Relaxed surfaces of AgAlSe2 (I-42d)

Miller indices refer to the conventional cell with roughly a = 6.0 Å, c = 10.8 Å. A slab's termination, or an adsorbate's site, needn't be the most stable one. Unless it was free, the lattice is the bulk crystal's, which may come from another functional.

A (211) slab (8 Ag, 8 Al and 16 Se atoms), relaxed in r2SCAN with the first 12 atoms held:
32
Lattice="6.9203 0 0 -0.8888 10.9159 0 0 0 25.6096" pbc="T T F"
Al 6.032 9.266 11.11
Se 3.748 9.86 11.534
Ag 5.174 5.352 11.762
Se 2.696 6.178 12.283
Ag 4.317 1.438 12.414
Se 1.839 2.388 12.642
Al 2.571 8.44 13.065
Se 0.288 9.159 13.196
Al 1.714 4.527 13.717
Se 6.351 5.121 14.141
Ag 0.857 0.613 14.369
Se 5.299 1.439 14.89
Se 4.137 1.147 7.033
Ag 6.265 0.405 8.043
Al 3.901 2.6 8.81
Se 1.88 3.784 8.9
Ag 2.848 10.689 9.251
Se 1.097 0.042 9.754
Se 5.818 7.29 9.863
Ag 0.987 6.002 10.343
Al 0.834 2.337 10.461
Se 5.433 3.026 10.564
Al 4.791 3.665 15.053
Se 3.727 8.613 15.126
Ag -0.599 7.68 15.298
Se 2.755 4.399 15.866
Ag 2.142 7.043 16.409
Al 3.345 10.655 16.381
Se 2.011 0.466 16.782
Al -0.318 9.647 17.489
Se 0.063 7.397 17.801
Se 4.616 10.531 18.325
